Relaxed surfaces of GeTe3Sc4 (Pm-3m)

Miller indices refer to the conventional cell with roughly a = 5.8 Å. A slab's termination, or an adsorbate's site, needn't be the most stable one. Unless it was free, the lattice is the bulk crystal's, which may come from another functional.

A (100) slab (3 Ge, 12 Sc and 9 Te atoms), relaxed in r2SCAN with the first 8 atoms held:
24
Lattice="5.7938 0 0 0 5.7938 0 0 0 29.3845" pbc="T T F"
Ge 0 0 13.244
Sc 2.897 0 13.244
Sc 0 2.897 13.244
Te 2.897 2.897 13.244
Sc 0 0 16.141
Te 2.897 0 16.141
Te 0 2.897 16.141
Sc 2.897 2.897 16.141
Te 2.897 2.897 7.152
Ge 0 0 7.535
Sc 2.897 0 7.57
Sc 0 2.897 7.57
Sc 2.897 2.897 10.171
Sc 0 0 10.379
Te 2.897 0 10.378
Te 0 2.897 10.378
Ge 0 0 18.922
Te 2.897 2.897 18.953
Sc 2.897 0 19.148
Sc 0 2.897 19.148
Sc 0 0 21.501
Sc 2.897 2.897 21.701
Te 2.897 0 22.207
Te 0 2.897 22.207
